Relaxed structures from a DFT study of W substituting for Si at the coincidence interface of tetragonal WSi2(110) with Ti-terminated TiN(111)

They can include metastable forms and reference structures, such as a clean host or a free molecule. Learned potentials proposed many of the starting structures, and made any amorphous part.

A slab (N27Si47Ti36W25, net moment 1.8 μB), relaxed in r2SCAN with the first 30 atoms held:
135
Lattice="9.0291 0 0 4.4596 7.8509 0 0 0 33.88" pbc="T T F"
N 1.391 0.818 12.52
N 4.408 0.818 12.522
N 7.414 0.821 12.527
N 2.881 3.44 12.522
N 5.901 3.442 12.517
N 8.901 3.417 12.461
N 4.369 6.053 12.527
N 7.361 6.063 12.461
N 10.404 6.063 12.454
Ti 8.886 5.18 13.422
Ti 10.402 2.576 13.632
Ti 7.371 7.783 13.632
Ti 4.413 2.576 13.725
Ti 7.414 2.59 13.675
Ti 5.907 5.179 13.675
Ti 11.871 5.183 13.668
Ti 10.363 7.774 13.668
Ti 13.374 7.792 13.751
Si 8.937 2.497 15.885
Si 11.16 3.834 15.91
Si 6.61 3.855 15.916
Si 6.579 6.549 15.885
Si 11.193 6.523 15.89
Si 8.839 7.822 15.91
W 6.65 1.259 16.034
W 4.373 5.172 16.034
W 8.887 5.18 15.976
W 2.151 1.26 16.056
Si 4.372 2.553 16.194
Si 13.402 7.808 16.215
W 1.539 0.9 4.614
Ti 2.842 -0.001 6.508
Ti 10.426 2.483 6.507
Ti 4.369 2.551 6.466
Ti 7.414 2.554 6.477
Ti 5.876 5.197 6.477
Ti 8.892 5.183 6.496
Ti 11.913 5.181 6.492
Ti 10.382 7.811 6.492
Ti 13.468 7.847 6.481
N 5.905 1.702 7.585
N 8.911 1.688 7.646
N 4.389 4.305 7.585
N 7.385 4.306 7.58
N 10.409 4.34 7.588
N 5.862 6.927 7.647
N 8.908 6.918 7.588
N 11.88 6.922 7.583
N 2.901 1.696 7.668
Ti 4.423 0.814 8.813
Ti 7.406 0.813 8.814
Ti 5.892 3.437 8.802
Ti 8.904 3.449 8.793
Ti 2.886 3.455 8.813
Ti 4.359 6.05 8.814
Ti 7.39 6.05 8.793
Ti 10.397 6.059 8.8
Ti 1.393 0.819 8.897
N 8.891 5.183 10.04
N 4.399 2.568 10.078
N 7.402 2.555 10.055
N 10.416 2.563 10.07
N 5.871 5.185 10.055
N 11.914 5.187 10.065
N 7.367 7.802 10.07
N 10.388 7.809 10.065
N 13.379 7.795 10.076
Ti 2.91 1.701 11.336
Ti 5.899 1.696 11.345
Ti 8.913 1.699 11.315
Ti 4.382 4.303 11.345
Ti 7.371 4.298 11.267
Ti 10.42 4.299 11.263
Ti 5.873 6.922 11.315
Ti 8.878 6.948 11.263
Ti 11.885 6.925 11.307
Si 5.531 0.597 18.247
Si 7.78 1.913 18.247
W 10.026 3.219 18.249
Si 3.244 4.526 18.247
Si 7.769 4.53 18.207
Si 5.499 5.831 18.247
Si 10.005 5.831 18.203
W 7.744 7.139 18.249
Si 1.034 0.609 18.312
Si 3.252 1.901 18.305
W 5.529 3.226 18.279
W 12.243 7.133 18.282
W 2.141 1.254 20.54
W 6.654 1.255 20.529
Si 4.398 2.568 20.546
Si 8.909 2.572 20.529
Si 6.638 3.871 20.543
Si 11.141 3.87 20.525
W 4.372 5.178 20.529
W 8.884 5.179 20.523
Si 6.63 6.487 20.529
Si 11.13 6.485 20.541
Si 8.861 7.787 20.525
Si 13.373 7.791 20.543
Si 1.023 0.603 22.821
Si 5.529 0.599 22.81
Si 3.262 1.906 22.81
Si 7.776 1.907 22.804
W 5.509 3.214 22.802
W 10.023 3.223 22.789
Si 3.244 4.523 22.81
Si 7.765 4.527 22.809
Si 5.492 5.831 22.804
Si 9.999 5.828 22.802
W 7.746 7.135 22.789
W 12.251 7.138 22.781
W 2.114 1.238 24.999
W 6.658 1.248 25.032
W 4.367 5.185 25.032
W 8.881 5.177 25.047
Si 4.373 2.553 25.132
Si 8.911 2.566 25.099
Si 11.166 3.837 25.124
Si 6.62 3.861 25.107
Si 6.626 6.492 25.099
Si 11.125 6.483 25.071
Si 8.844 7.825 25.124
Si 13.385 7.798 25.072
W 5.497 3.207 27.239
W 10.036 3.232 27.245
W 7.76 7.141 27.245
W 12.273 7.151 27.177
Si 7.781 4.537 27.345
Si 1.067 0.629 27.353
Si 5.598 0.583 27.385
Si 7.763 1.864 27.352
Si 3.266 4.591 27.385
Si 5.448 5.841 27.352
Si 10.026 5.843 27.351
